Relaxed structures: amorphous SiO2/HfO2 with an oxide layer of 50% Nd and 50% Ra

Each slab has the added oxide between SiO2 below and HfO2 above. Learned potentials melted, quenched and relaxed it. DFT then relaxed only its middle, for up to 12 steps.

A slab (Hf24Nd4O106Ra4Si24), relaxed in r2SCAN:
162
Lattice="10.5 0 0 0 10.5 0 0 0 30" pbc="T T F"
O 6.786 10.088 5.349
O 4.285 0.281 5.542
O 1.712 0.873 5.477
O 9.535 0.22 5.554
O 4.627 8.132 5.608
O 7.779 2.079 5.908
O 3.583 2.873 5.901
O 4.343 5.45 5.856
O 2.183 6.984 5.924
Si 5.308 9.598 5.96
Si 8.001 0.454 6.087
Si 3.167 1.306 6.11
O 9.868 6.897 6.233
Si 0.483 0.132 6.289
Si 3.774 6.914 6.32
O 8.024 4.979 6.5
O 0.832 9.074 6.562
Si 4.42 4.039 6.684
Si 0.841 7.464 6.712
Si 7.532 3.424 6.832
O 5.934 3.531 6.891
Si 8.569 6.41 7.123
O 7.524 7.674 7.365
O 5.565 9.463 7.557
O 7.997 10.326 7.616
O 0.487 0.898 7.736
O 3.092 1.121 7.715
O 3.866 6.94 7.965
Si 7.041 9.083 8.118
O 8.294 2.97 8.184
O 3.903 4.361 8.198
O 1.005 6.893 8.236
O 9.058 6.115 8.633
Si 1.804 0.98 8.681
Si 3.947 5.738 9.071
Si 10.264 7.079 9.306
O 6.457 1.814 9.398
O 1.643 2.411 9.545
O 9.751 8.665 9.464
Si 8.024 2.208 9.635
O 6.783 8.933 9.724
O 2.1 10.324 9.774
O 8.624 0.666 9.956
O 4.106 2.636 9.989
O 2.686 5.013 9.98
O 5.064 6.005 10.167
Si 2.724 3.391 10.313
Si 5.308 1.741 10.507
O 4.824 0.155 10.565
Si 9.367 9.869 10.559
O 0.436 6.69 10.723
O 8.314 3.189 10.857
Si 5.685 9.34 10.875
O 0.087 0.115 11.312
Si 1.644 10.272 11.339
O 4.795 8.123 11.415
Si 4.575 6.528 11.667
O 1.821 8.751 11.849
O 8.81 8.976 11.822
O 5.831 2.262 11.927
Si 1.473 7.164 11.889
O 2.666 3.323 11.958
O 2.963 6.465 12.002
O 6.482 9.736 12.247
O 2.257 0.771 12.439
Nd 7.147 4.175 12.58
O 5.269 5.6 12.733
Si 7.706 8.918 12.993
Si 2.624 2.199 13.193
O 0.856 6.758 13.291
O 7.356 7.393 13.383
Nd 6.021 1.011 13.909
O 3.912 1.849 14.084
O 1.587 3.005 14.14
O 7.201 2.774 14.27
Nd 2.475 5.185 14.292
O 7.85 9.784 14.321
O 8.298 5.279 14.642
Si 7.447 6.614 14.857
Ra 9.727 2.24 15.018
Nd 0.972 8.144 15.183
O 3.14 7.656 15.487
O 6.031 6.32 15.553
O 0.745 5.925 15.749
O 8.399 7.531 15.879
O 3.784 4.93 16.113
O 6.442 0.569 16.221
O 9.335 10.454 16.373
Hf 7.597 9.511 16.527
O 1.467 1.114 16.705
Ra 3.893 0.227 16.831
Hf 9.529 5.79 16.817
Hf 4.348 6.702 16.776
Ra 6.321 3.656 16.927
O 9.285 3.931 16.917
O 5.87 8.322 17.3
O 0.664 8.58 17.307
Hf 0.211 0.149 17.762
Ra 1.709 3.734 18.025
O 4.125 2.445 18.358
O 2.935 6.443 18.426
O 8.173 6.03 18.474
O 0.223 6.052 18.47
O 8.116 9.08 18.517
O 5.423 5.831 18.571
O 9.943 1.755 18.668
O 3.006 9.165 18.682
Hf 6.777 7.428 18.934
Hf 1.382 7.806 19.053
O 0.427 9.751 19.599
O 5.314 0.427 19.951
Hf 4.017 6.032 20.108
Hf 9.45 5.749 20.157
Hf 4.195 2.065 20.253
Hf 9.235 2.531 20.328
O 0.044 4.042 20.292
O 5.279 7.763 20.259
Hf 9.16 9.253 20.32
Hf 4.07 9.432 20.301
O 3.383 4.126 20.538
O 10.444 7.5 20.486
O 7.969 4.053 20.64
O 2.846 0.694 20.732
O 7.942 7.539 20.705
O 8.373 0.609 20.772
O 2.733 7.565 20.759
O 9.275 2.346 22.389
O 4.024 2.35 22.393
O 4.024 5.849 22.392
O 9.273 5.845 22.39
O 4.024 9.347 22.392
O 9.273 9.345 22.39
O 1.496 2.346 22.588
O 6.746 2.345 22.587
O 1.496 5.848 22.587
O 6.745 5.845 22.585
O 1.496 9.348 22.588
O 6.745 9.346 22.585
Hf 2.608 0.597 22.876
Hf 7.858 0.596 22.872
Hf 2.609 4.099 22.876
Hf 7.859 4.096 22.872
Hf 2.61 7.598 22.875
Hf 7.858 7.596 22.873
Hf 0.021 2.345 23.976
Hf 5.273 2.346 23.977
Hf 0.021 5.845 23.975
Hf 5.272 5.845 23.976
Hf 0.022 9.345 23.977
Hf 5.272 9.345 23.977
O 9.224 0.599 24.347
O 9.225 4.097 24.348
O 9.224 7.596 24.348
O 1.167 0.595 24.4
O 3.975 0.599 24.35
O 6.417 0.596 24.398
O 1.165 4.096 24.398
O 3.975 4.102 24.352
O 6.417 4.095 24.398
O 1.167 7.596 24.4
O 3.975 7.599 24.351
O 6.418 7.595 24.396

A slab (Hf24Nd4O106Ra4Si24), relaxed in r2SCAN:
162
Lattice="10.5 0 0 0 10.5 0 0 0 30" pbc="T T F"
O 10.209 9.089 5.445
O 7.659 10.104 5.436
O 9.969 1.146 5.533
O 5.078 9.391 5.51
O 5.818 1.536 5.55
O 4.571 6.675 5.626
O 2.568 8.235 5.646
O 1.618 2.688 5.796
Si 6.171 0 6.011
O 4.926 4.071 5.997
O 2.42 5.132 6.037
Si 9.177 10.267 5.966
Si 4.148 8.184 6.1
O 7.561 3.459 6.185
Si 1.2 8.951 6.16
O 1.77 10.483 6.171
Si 0.911 1.338 6.302
Si 6.017 2.934 6.389
Si 4.015 5.354 6.415
Si 1.333 4.062 6.63
O 10.188 4.301 6.637
Si 8.727 3.839 7.274
O 0.701 8.116 7.464
O 6.209 0.022 7.641
O 9.097 10.41 7.606
O 4.386 8.223 7.722
O 0.667 1.459 7.901
O 5.759 2.565 7.96
O 4.184 5.686 8.023
O 8.077 5.046 8.135
O 8.884 2.545 8.248
O 1.819 3.884 8.152
Si 9.695 1.157 8.492
Si 5.887 1.155 8.751
Si 4.749 7.035 8.783
O 6.361 6.863 8.993
Si 0.97 7.788 8.998
O 1.731 6.356 9.103
O 2.072 8.92 9.437
O 4.547 0.677 9.517
Si 1.555 4.778 9.497
Si 7.264 5.591 9.463
O 7.021 1.344 9.911
O 9.821 0.674 10.016
O 10.253 7.904 10.007
O 0.054 4.769 10.084
O 4.104 7.42 10.236
O 6.277 4.618 10.36
O 8.348 6.066 10.541
O 2.547 4.254 10.644
Si 2.943 8.452 10.702
Si 4.276 0.603 11.112
Si 9.578 5.287 11.289
Si 6.971 1.366 11.539
O 3.417 1.881 11.493
O 3.521 9.725 11.492
Si 9.842 0.467 11.618
Si 0.192 7.971 11.585
O 1.833 7.837 11.752
O 5.668 0.491 11.932
Si 3.091 3.41 11.917
Si 6.065 4.312 11.969
O 10.14 9.409 12.051
O 8.325 0.756 12.167
O 6.737 2.816 12.217
O 9.223 4.073 12.189
O 10.09 6.613 12.218
O 0.403 1.432 12.286
O 4.472 4.163 12.317
O 2.042 3.288 13.132
O 6.706 5.253 13.089
Si 1.092 2.03 13.683
Nd 7.953 7.359 13.891
Nd 8.429 3.624 14.272
O 5.963 8.349 14.259
O 1.81 0.837 14.443
Ra 3.039 9.014 14.354
O 10.423 2.605 14.647
O 9.698 8.472 14.785
O 9.003 5.572 14.964
O 4.811 0.051 15.594
Ra 5.185 5.477 15.604
O 1.895 7.013 15.899
O 4.32 3.098 15.966
Ra 10.051 0.213 16.103
Hf 5.999 8.954 16.156
O 7.151 3.121 16.336
Nd 10.147 6.926 16.328
O 7.373 7.361 16.293
Hf 5.378 1.628 16.578
O 4.32 7.898 16.613
O 7.279 0.126 16.651
Ra 2.217 3.523 17.458
Hf 2.611 7.267 17.756
O 3.891 1.217 18.067
O 1.188 8.92 18.131
O 0.921 5.946 18.154
O 9.003 8.908 18.219
O 1.051 1.306 18.3
Hf 7.511 3.495 18.286
O 6.166 5.045 18.252
O 6.262 9.011 18.416
O 6.307 1.762 18.471
O 3.649 5.761 18.531
O 8.864 1.941 18.624
O 8.927 4.893 18.607
Nd 7.521 6.969 18.581
Hf 7.706 0.044 18.718
Hf 2.496 10.433 18.883
O 3.495 8.621 19.022
Hf 10.399 1.646 19.91
O 3.805 3.428 19.892
Hf 4.948 5.084 19.886
Hf 10.491 5.512 19.877
Hf 10.327 8.74 19.86
Hf 4.935 1.824 19.982
O 9.176 7.083 20.135
Hf 5.097 8.964 20.055
O 9.176 10.465 20.179
O 0.655 3.553 20.257
O 5.915 7.031 20.343
O 6.428 0.074 20.424
O 3.842 0.161 20.41
O 6.42 3.531 20.36
O 1.179 10.481 20.449
O 1.189 7.135 20.462
O 5.174 1.803 22.081
O 10.423 1.801 22.077
O 5.177 5.302 22.081
O 10.428 5.304 22.08
O 5.176 8.805 22.082
O 10.426 8.806 22.08
O 2.451 1.803 22.279
O 7.702 1.802 22.277
O 2.455 5.301 22.278
O 7.704 5.303 22.275
O 2.454 8.803 22.278
O 7.703 8.803 22.284
Hf 1.341 0.052 22.563
Hf 6.591 0.052 22.567
Hf 1.341 3.552 22.564
Hf 6.59 3.552 22.564
Hf 1.343 7.052 22.564
Hf 6.592 7.052 22.566
Hf 3.926 1.802 23.669
Hf 9.178 1.801 23.665
Hf 3.929 5.301 23.667
Hf 9.177 5.301 23.665
Hf 3.928 8.803 23.667
Hf 9.181 8.801 23.668
O 5.224 0.054 24.039
O 10.476 0.053 24.037
O 5.224 3.551 24.038
O 10.473 3.552 24.035
O 5.225 7.051 24.038
O 10.475 7.054 24.036
O 2.783 0.053 24.09
O 8.035 0.054 24.092
O 2.782 3.553 24.093
O 8.033 3.552 24.088
O 8.034 7.05 24.092
O 2.784 7.053 24.089

A slab (Hf24Nd4O106Ra4Si24), relaxed in r2SCAN:
162
Lattice="10.5 0 0 0 10.5 0 0 0 30" pbc="T T F"
O 7.376 3.233 5.233
O 6.539 0.26 5.641
Si 7.037 1.801 6.018
O 9.09 5.178 6.133
O 6.461 5.6 6.187
Si 7.638 4.477 6.274
O 8.537 1.467 6.546
O 4.227 7.091 6.647
O 10.352 9.984 6.602
O 6.605 8.215 6.705
O 0.634 2.072 6.826
O 5.668 2.308 6.758
O 10.481 7.232 6.861
Si 6.073 9.755 6.857
Si 5.798 6.813 7.016
O 4.453 9.65 6.994
Si 9.944 0.983 7.132
O 2.06 8.692 7.128
O 3.15 3.108 7.223
O 0.946 4.693 7.235
Si 10.15 5.696 7.258
Si 0.469 8.68 7.378
Si 3.575 8.362 7.464
Si 1.544 3.213 7.564
O 7.687 3.846 7.772
Si 4.573 2.698 7.884
O 6.627 10.364 8.273
O 5.784 6.479 8.623
O 9.738 0.863 8.733
O 4.537 1.378 8.84
O 5.279 3.87 8.798
O 9.519 5.755 8.752
O 0.088 8.867 8.96
O 3.736 7.984 9.053
O 1.504 2.949 9.152
Si 6.876 3.673 9.156
Si 5.978 0.838 9.405
O 6.965 2.128 9.696
Si 0.056 10.319 9.715
Si 4.666 6.85 9.757
O 1.53 0.507 9.918
O 7.627 4.598 10.247
Si 8.851 5.763 10.215
Si 1.647 2.05 10.452
O 8.11 7.201 10.485
O 3.919 5.739 10.587
O 5.82 0.144 10.874
O 5.526 7.598 10.94
O 9.951 10.049 11.193
O 2.972 2.531 11.256
O 9.894 5.523 11.369
O 0.392 2.317 11.467
Si 6.995 7.474 11.606
O 7.028 8.854 12.448
O 1.809 9.904 12.418
Si 5.835 10.005 12.403
Ra 7.213 2.771 12.633
Si 2.941 3.427 12.643
O 6.909 6.132 12.57
Si 0.182 9.894 12.646
O 2.192 4.861 12.679
Nd 4.228 6.124 12.827
O 4.405 9.268 12.809
Si 0.345 2.285 13.101
O 4.428 3.724 13.183
Nd 0.331 6.261 13.203
Si 2.873 9.212 13.447
O 10.348 0.766 13.517
O 2.551 7.606 13.528
O 10.294 8.586 13.466
O 6.168 0.54 13.56
O 1.948 2.424 13.579
O 9.926 3.401 13.736
Si 7.263 5.966 14.246
O 8.826 6.325 14.411
O 7.083 4.381 14.677
O 5.899 6.692 14.792
O 2.83 9.962 14.888
Nd 2.466 1.804 15.841
Ra 5.381 9.395 15.916
O 2.407 4.185 16.007
Ra 0.099 9.136 16.183
Ra 9.524 4.202 16.256
Nd 5.727 4.663 16.591
O 0.565 1.247 16.806
O 4.386 1.366 16.828
O 1.017 6.388 16.774
Si 2.381 5.496 16.915
O 3.844 6.239 16.93
O 7.533 5.974 16.963
O 6.453 2.988 18.296
O 2.377 2.534 18.534
O 9.456 7.872 18.486
O 5.828 7.951 18.511
O 2.429 0 18.587
O 9.293 0.102 18.614
O 9.4 2.64 18.623
O 2.28 5.192 18.573
O 5.979 0.234 18.692
O 2.385 7.774 18.74
Hf 4.072 1.292 18.788
Hf 0.614 1.397 18.838
O 5.774 5.448 18.793
O 9.483 5.359 18.752
Hf 7.687 6.63 18.805
Hf 0.604 6.688 19.016
Hf 7.691 1.484 19.075
Hf 4.191 6.769 19.054
O 4.308 2.875 20.122
Hf 9.368 9.265 20.143
Hf 2.441 3.907 20.166
Hf 6.01 4.005 20.176
Hf 9.453 3.989 20.22
Hf 2.386 9.255 20.194
Hf 5.929 9.298 20.156
O 7.648 8.155 20.303
O 0.692 2.87 20.38
O 0.586 8.134 20.442
O 4.194 8.17 20.484
O 0.648 0.152 20.555
O 4.125 0.157 20.592
O 7.67 2.822 20.586
O 0.726 5.394 20.63
O 4.052 5.391 20.622
O 7.668 5.394 20.567
O 7.658 0.164 20.654
O 2.409 4.257 22.29
O 5.902 4.258 22.288
O 9.405 4.263 22.284
O 2.403 9.508 22.287
O 5.911 9.51 22.285
O 9.402 9.511 22.287
O 2.404 1.533 22.486
O 5.908 1.533 22.48
O 9.406 1.538 22.471
O 2.408 6.783 22.482
O 5.905 6.785 22.478
O 9.405 6.786 22.479
Hf 0.653 0.421 22.77
Hf 4.155 0.421 22.77
Hf 7.658 0.418 22.769
Hf 0.655 5.672 22.77
Hf 4.156 5.668 22.774
Hf 7.654 5.67 22.769
Hf 2.405 3.006 23.874
Hf 5.907 3.003 23.871
Hf 9.405 3.005 23.866
Hf 2.406 8.255 23.87
Hf 5.907 8.255 23.869
Hf 9.405 8.255 23.871
O 0.654 4.298 24.241
O 4.155 4.296 24.248
O 7.654 4.295 24.24
O 0.65 9.548 24.242
O 4.156 9.548 24.238
O 7.655 9.547 24.245
O 0.651 1.857 24.297
O 4.157 1.855 24.297
O 7.66 1.854 24.294
O 0.655 7.106 24.295
O 4.157 7.107 24.297
O 7.654 7.104 24.296

A slab (Hf24Nd4O106Ra4Si24), relaxed in r2SCAN:
162
Lattice="10.5 0 0 0 10.5 0 0 0 30" pbc="T T F"
O 6.931 1.698 5.24
O 6.355 4.455 5.469
O 7.755 9.486 5.464
O 8.863 3.273 5.589
O 6.727 7.056 5.739
O 9.401 7.14 5.827
Si 7.271 3.165 5.884
Si 6.895 0.259 6.041
O 5.298 10.439 6.044
O 0.881 2.665 6.077
Si 8.002 7.991 6.126
O 4.234 6.1 6.154
Si 5.842 5.8 6.285
O 1.516 6.285 6.293
O 3.029 1.208 6.662
Si 10.006 3.238 6.726
O 3.01 3.944 6.684
Si 10.464 6.344 6.833
Si 2.876 5.554 6.878
Si 2.219 2.569 6.996
Si 4.367 0.51 7.247
O 10.113 4.796 7.172
O 7.133 3.147 7.497
O 7.339 0.576 7.6
O 8.03 8.326 7.71
O 6.109 5.636 7.872
O 9.803 2.257 8.044
O 5.075 1.674 8.15
O 4.183 9.731 8.209
O 10.271 7.116 8.257
Si 6.678 1.872 8.367
O 2.779 5.827 8.477
O 1.797 2.549 8.576
Si 8.895 7.682 8.915
O 0.515 0.018 8.952
Si 0.46 1.64 9.038
O 6.065 8.046 9.109
Si 6.432 6.467 9.216
Si 4.735 8.86 9.434
O 8.016 6.482 9.561
Si 2.562 6.683 9.868
O 3.781 7.697 9.899
O 9.55 8.738 9.95
O 6.597 2.232 9.967
O 1.309 7.666 10.216
Si 0.686 9.295 10.158
O 5.657 5.749 10.398
O 2.327 9.944 10.427
O 0.039 1.948 10.595
O 3.971 1.572 10.796
O 4.914 9.729 10.802
O 3.023 5.608 11.046
Si 5.394 2.276 11.096
Si 3.535 0.066 11.234
Si 4.575 5.325 11.509
O 8.42 0.704 11.695
O 4.946 3.73 11.677
O 0.279 10.013 11.69
Si 10.008 0.958 11.76
O 6.077 1.607 12.416
Si 7.25 0.522 12.806
O 3.397 10.333 12.835
O 4.961 6.016 12.905
O 6.694 9.618 13.119
O 10.352 1.623 13.233
Nd 4.763 8.341 13.28
Nd 1.438 9.582 13.909
O 7.871 1.291 14.158
Ra 6.406 3.901 14.202
O 2.597 7.81 14.382
Si 9.485 1.079 14.543
O 9.746 9.981 14.542
O 5.289 8.645 15.4
O 7.004 5.717 15.864
O 9.678 1.714 15.982
O 1.812 0.052 16.055
O 4.25 4.779 16.109
Ra 1.443 5.919 16.142
Ra 8.116 9.586 16.537
Ra 4.417 0.217 16.631
Nd 5.14 6.858 16.639
O 9.767 4.517 16.694
O 5.884 2.731 16.936
Si 4.516 3.584 17.125
O 3.209 2.64 17.208
O 9.698 7.184 17.176
Hf 8.331 5.697 17.291
Si 1.435 10.021 17.523
O 6.904 7.608 17.693
O 2.499 8.777 17.782
O 10.444 9.567 17.861
Nd 9.853 2.702 18.037
O 7.923 4.032 18.617
O 1.765 0.733 18.712
O 4.663 3.99 18.75
O 7.961 1.272 18.868
O 1.286 3.629 18.984
O 1.38 6.453 19.027
O 4.647 6.642 19.111
Hf 10.087 7.736 19.102
O 4.903 9.123 19.116
O 4.773 1.409 19.156
Hf 6.47 2.657 19.192
Hf 2.943 2.611 19.288
O 8.354 6.456 19.289
Hf 2.998 7.942 19.601
Hf 6.599 7.936 19.642
O 8.484 8.996 19.581
O 0.994 8.757 20.141
Hf 4.831 0.022 20.64
Hf 8.172 0.199 20.608
O 9.914 3.993 20.647
Hf 1.158 5.096 20.564
Hf 4.7 5.257 20.627
Hf 1.376 0.068 20.716
O 6.413 4.059 20.701
Hf 8.293 5.06 20.7
O 3.045 4.077 20.75
O 10.043 0.944 20.995
O 3.163 9.413 20.958
O 6.525 9.454 21.017
O 2.944 1.418 21.053
O 6.553 1.47 21.052
O 6.447 6.58 21.131
O 10.072 6.556 21.075
O 3.029 6.583 21.153
O 1.267 0.186 22.77
O 4.77 0.187 22.77
O 8.265 0.181 22.767
O 1.261 5.435 22.768
O 4.768 5.437 22.765
O 8.27 5.43 22.766
O 1.268 2.711 22.959
O 4.767 2.713 22.956
O 8.267 2.706 22.962
O 1.267 7.961 22.959
O 4.767 7.963 22.957
O 8.269 7.958 22.959
Hf 3.015 6.847 23.248
Hf 6.516 6.845 23.247
Hf 3.017 1.596 23.251
Hf 6.516 1.593 23.252
Hf 10.017 1.593 23.251
Hf 10.017 6.841 23.252
Hf 1.267 4.179 24.35
Hf 4.767 4.18 24.347
Hf 8.267 4.178 24.35
Hf 1.267 9.428 24.352
Hf 4.768 9.43 24.35
Hf 8.267 9.427 24.35
O 3.017 0.221 24.722
O 6.517 0.22 24.726
O 10.015 0.218 24.722
O 3.015 5.471 24.718
O 6.516 5.472 24.718
O 10.014 5.469 24.727
O 3.018 3.03 24.776
O 6.514 3.031 24.777
O 10.018 3.028 24.777
O 3.018 8.279 24.778
O 6.516 8.279 24.773
O 10.018 8.277 24.778

A slab (Hf24Nd4O106Ra4Si24), relaxed in r2SCAN:
162
Lattice="10.5 0 0 0 10.5 0 0 0 30" pbc="T T F"
O 0.493 5.216 5.305
O 2.573 7.153 5.492
O 10.473 7.84 5.747
O 10.097 2.412 5.908
Si 1.056 6.641 5.93
O 5.292 7.533 6.012
O 3.752 9.564 6.045
O 7.954 8.522 6.158
Si 0.107 3.94 6.297
Si 3.743 7.962 6.345
O 7.368 5.939 6.372
O 5.491 1.182 6.511
Si 6.806 7.455 6.628
O 10.063 10.273 6.635
Si 9.496 8.738 6.7
O 2.925 1.389 6.783
Si 4.159 0.345 6.937
O 8.011 1.134 7.045
Si 9.605 1.288 7.016
O 1.523 3.655 7.001
O 6.892 3.44 7.165
O 9.396 4.462 7.234
Si 6.64 1.864 7.442
Si 7.82 4.749 7.398
O 1.114 6.364 7.522
Si 2.595 2.684 7.674
O 3.295 7.754 7.909
O 3.906 3.559 7.993
O 6.683 7.696 8.24
O 9.544 8.254 8.261
O 10.08 1.79 8.51
O 5.128 5.672 8.461
O 4.412 10.347 8.473
Si 2.109 6.927 8.654
O 7.615 5.301 8.916
O 6.284 1.548 9.007
O 2.072 2.208 9.11
Si 4.027 4.717 9.114
Si 6.416 6.373 9.124
O 2.659 5.484 9.251
O 1.833 10.049 9.421
Si 5.176 0.484 9.747
O 8.961 10.422 9.742
Si 9.221 8.82 9.838
Si 9.871 1.239 10.038
Si 2.238 0.971 10.091
O 1.833 7.567 10.058
O 4.658 4.169 10.546
O 3.814 1.103 10.601
O 6.111 6.499 10.668
O 8.085 8.022 10.666
Si 1.523 9.005 10.684
O 5.837 10.011 10.764
O 0.793 1.24 10.92
O 10.439 8.811 10.881
O 8.967 2.181 11.04
Nd 7.186 3.937 11.189
Si 7.268 7.069 11.713
O 2.315 9.602 11.906
O 8.03 5.723 12.1
Si 4.235 4.183 12.189
O 2.864 3.528 12.441
Si 9.297 2.345 12.736
O 10.186 3.7 12.685
Nd 4.531 9.812 12.697
O 5.503 3.268 12.775
O 4.461 5.688 12.762
O 6.333 7.675 12.905
O 7.772 2.677 13.142
O 6.125 0.686 13.471
O 10.008 1.165 13.496
Nd 1.791 1.976 13.534
O 0.136 6.233 13.84
Si 5.155 6.796 13.822
Si 6.341 2.179 13.865
Si 10.441 4.657 14.046
O 3.397 0.645 14.207
O 4.11 7.986 14.155
O 1.292 4.02 14.778
O 9.286 4.081 15.095
O 5.736 6.019 15.059
O 6.174 2.544 15.378
Nd 1.382 7.151 15.605
Ra 4.105 4.044 16.05
Ra 9.756 0.23 16.194
Ra 4.361 9.92 16.334
Hf 0.024 3.876 16.729
O 1.61 9.268 16.657
O 0.053 5.824 16.773
O 1.467 2.41 16.887
Ra 7.649 6.042 16.971
O 2.851 6.251 16.992
O 8.073 8.916 16.985
O 8.877 3.49 17.932
O 5.946 0.686 18.431
O 5.986 3.895 18.406
O 8.456 0.717 18.514
O 3.238 3.978 18.521
O 6.064 7.798 18.464
O 0.575 0.599 18.605
O 0.704 7.551 18.623
Hf 7.236 9.456 18.629
O 0.798 4.151 18.725
Hf 1.746 9.344 18.679
O 3.172 0.445 18.761
Hf 7.312 2.412 18.807
Hf 2.106 5.855 18.787
Hf 2.009 2.288 18.91
O 3.305 8.23 19.17
O 8.839 5.883 19.7
Hf 4.728 4.131 20.009
O 8.71 9.132 19.986
Hf 9.792 0.621 20.112
Hf 4.723 0.744 20.098
Hf 9.817 4.177 20.093
O 3.581 5.864 20.113
Hf 4.942 7.467 20.076
Hf 9.936 7.479 20.157
O 8.662 2.482 20.343
O 3.536 2.377 20.356
O 0.713 2.29 20.539
O 6.053 2.31 20.521
O 5.775 9.421 20.534
O 0.761 5.843 20.62
O 6.002 5.776 20.607
O 0.731 9.39 20.562
O 4.819 0.597 22.223
O 10.069 0.594 22.219
O 4.819 4.1 22.225
O 10.071 4.095 22.215
O 4.818 7.596 22.226
O 10.068 7.594 22.216
O 2.099 0.593 22.422
O 7.349 0.593 22.409
O 2.1 4.092 22.419
O 7.349 4.093 22.41
O 2.099 7.595 22.42
O 7.346 7.591 22.417
Hf 0.986 2.343 22.704
Hf 6.234 2.342 22.7
Hf 0.987 5.843 22.701
Hf 6.232 5.841 22.708
Hf 0.985 9.342 22.704
Hf 6.234 9.343 22.703
Hf 3.573 0.593 23.81
Hf 8.82 0.591 23.801
Hf 3.571 4.093 23.811
Hf 8.822 4.09 23.8
Hf 3.571 7.593 23.812
Hf 8.823 7.589 23.802
O 2.426 2.343 24.236
O 4.869 2.346 24.177
O 7.676 2.34 24.224
O 10.117 2.345 24.175
O 2.426 5.844 24.231
O 4.869 5.844 24.187
O 7.676 5.839 24.23
O 10.118 5.84 24.172
O 2.428 9.344 24.235
O 4.871 9.345 24.181
O 7.677 9.344 24.224
O 10.118 9.339 24.175

A slab (Hf24Nd4O106Ra4Si24), relaxed in r2SCAN:
162
Lattice="10.5 0 0 0 10.5 0 0 0 30" pbc="T T F"
O 1.396 0.926 5.36
O 4.021 1.155 5.402
O 2.792 8.955 5.407
O 6.609 2.054 5.555
O 0.823 3.657 5.665
Si 2.76 0.124 5.82
O 9.337 1.757 5.807
O 4.731 3.863 5.93
O 4.261 6.503 5.857
Si 0.438 2.083 6.05
Si 5.057 2.26 6.088
Si 2.963 7.455 6.237
O 1.676 6.366 6.254
O 9.622 5.495 6.466
Si 7.914 2.068 6.56
Si 0.707 5.04 6.604
Si 5.08 5.308 6.655
O 6.716 5.609 6.668
Si 8.201 5.135 7.237
O 8.079 3.522 7.264
O 2.84 0.066 7.439
O 0.707 1.94 7.632
O 5.08 1.998 7.701
O 3.342 8.028 7.715
O 7.493 1.018 7.751
O 5.368 9.921 8.014
O 1.086 4.467 8.116
O 4.499 5.243 8.184
Si 3.788 9.513 8.208
Si 6.01 0.874 8.43
O 8.447 5.785 8.694
Si 0.792 3.009 8.835
O 2.131 2.668 9.721
Si 4.789 5.522 9.762
O 3.314 9.328 9.771
O 10.066 2.981 9.878
O 5.859 1.141 9.981
O 6.366 5.601 10.148
Si 7.817 6.278 10.083
O 4.22 6.928 10.263
O 4.205 4.233 10.53
O 7.833 7.87 10.483
Si 3.207 8.075 10.848
O 8.142 1.744 10.985
Si 2.915 3.359 10.964
O 8.837 5.641 11.135
O 1.804 7.128 11.06
Si 6.74 1.06 11.315
Si 9.58 2.373 11.291
O 1.828 4.433 11.552
O 6.852 10 11.686
O 10.459 1.171 11.914
Si 7.806 8.733 11.872
O 3.421 2.271 12.053
Si 1.717 5.931 12.154
O 3.495 8.628 12.287
O 9.457 3.523 12.447
O 9.232 9.31 12.445
O 6.059 1.944 12.46
Si 9.36 5.131 12.528
O 0.232 5.912 12.915
Si 9.917 0.221 13.127
Si 4.561 1.751 13.132
O 7.253 7.771 13.07
O 2.875 6.09 13.271
O 4.413 0.289 13.7
O 8.225 5.437 13.671
O 5.556 5.788 13.973
O 0.596 10.104 14.027
Si 7.009 6.531 14.092
O 8.887 0.845 14.188
Nd 2.797 9.287 14.304
O 4.636 2.748 14.401
Si 3.951 6.102 14.474
O 1.118 2.898 14.739
Ra 7.533 3.061 14.916
Nd 9.57 8.436 15.028
O 4.103 7.485 15.285
Hf 2.846 2.784 15.467
O 3.534 4.958 15.548
O 1.047 7.84 15.542
O 7.378 6.901 15.598
O 2.67 0.787 15.925
Nd 0.262 1.2 16.399
Ra 0.652 5.285 16.401
O 9.359 9.598 16.844
Ra 5.455 0.855 16.855
O 5.926 3.608 17.027
Nd 5.45 5.849 17.004
O 9.509 3.034 17.094
O 2.054 3.115 17.238
Ra 2.367 8.596 18.103
O 2.124 5.867 18.51
O 0.414 0.155 18.634
O 4.815 7.431 18.555
O 4.235 2.32 18.817
O 7.533 4.946 18.803
Hf 9.311 9.178 18.846
O 7.438 10.205 18.846
O 7.522 2.289 18.86
O 4.408 4.888 18.902
O 4.499 10.139 18.899
Hf 9.145 3.588 19.012
Hf 2.609 3.79 19.026
Hf 5.903 3.475 19.22
O 0.529 4.22 19.189
O 10.483 7.585 19.176
O 7.801 7.727 19.219
Hf 6.013 8.79 19.495
Hf 0.897 6.093 20.234
O 2.223 2.169 20.26
Hf 4.062 0.945 20.399
O 9.485 2.141 20.423
Hf 4.091 6.319 20.43
Hf 0.708 0.905 20.489
Hf 7.619 1.006 20.454
Hf 7.537 6.14 20.479
O 2.478 7.401 20.585
O 5.859 2.071 20.731
O 9.345 5.198 20.792
O 9.37 10.046 20.788
O 2.567 4.82 20.91
O 6.001 4.801 20.891
O 5.842 7.376 20.911
O 2.393 10.229 20.895
O 5.96 10.111 21
O 0.671 0.779 22.561
O 4.181 0.779 22.563
O 7.67 0.779 22.564
O 0.675 6.03 22.561
O 4.179 6.028 22.562
O 7.673 6.03 22.562
O 0.675 3.499 22.75
O 4.177 3.498 22.752
O 7.679 3.499 22.754
O 4.175 8.749 22.761
O 7.669 8.748 22.763
O 0.671 8.75 22.764
Hf 2.427 4.613 23.039
Hf 5.928 4.616 23.039
Hf 9.427 4.614 23.04
Hf 2.423 9.861 23.045
Hf 9.419 9.862 23.047
Hf 5.923 9.866 23.05
Hf 0.673 2.026 24.144
Hf 4.175 2.027 24.146
Hf 7.675 2.028 24.148
Hf 0.672 7.273 24.15
Hf 4.173 7.274 24.15
Hf 7.67 7.274 24.151
O 2.423 0.727 24.517
O 5.924 0.731 24.527
O 9.42 0.728 24.52
O 2.423 5.974 24.517
O 5.924 5.976 24.521
O 9.424 5.976 24.519
O 2.424 3.169 24.564
O 5.926 3.174 24.565
O 9.428 3.172 24.57
O 2.423 8.417 24.573
O 5.92 8.421 24.579
O 9.419 8.418 24.575
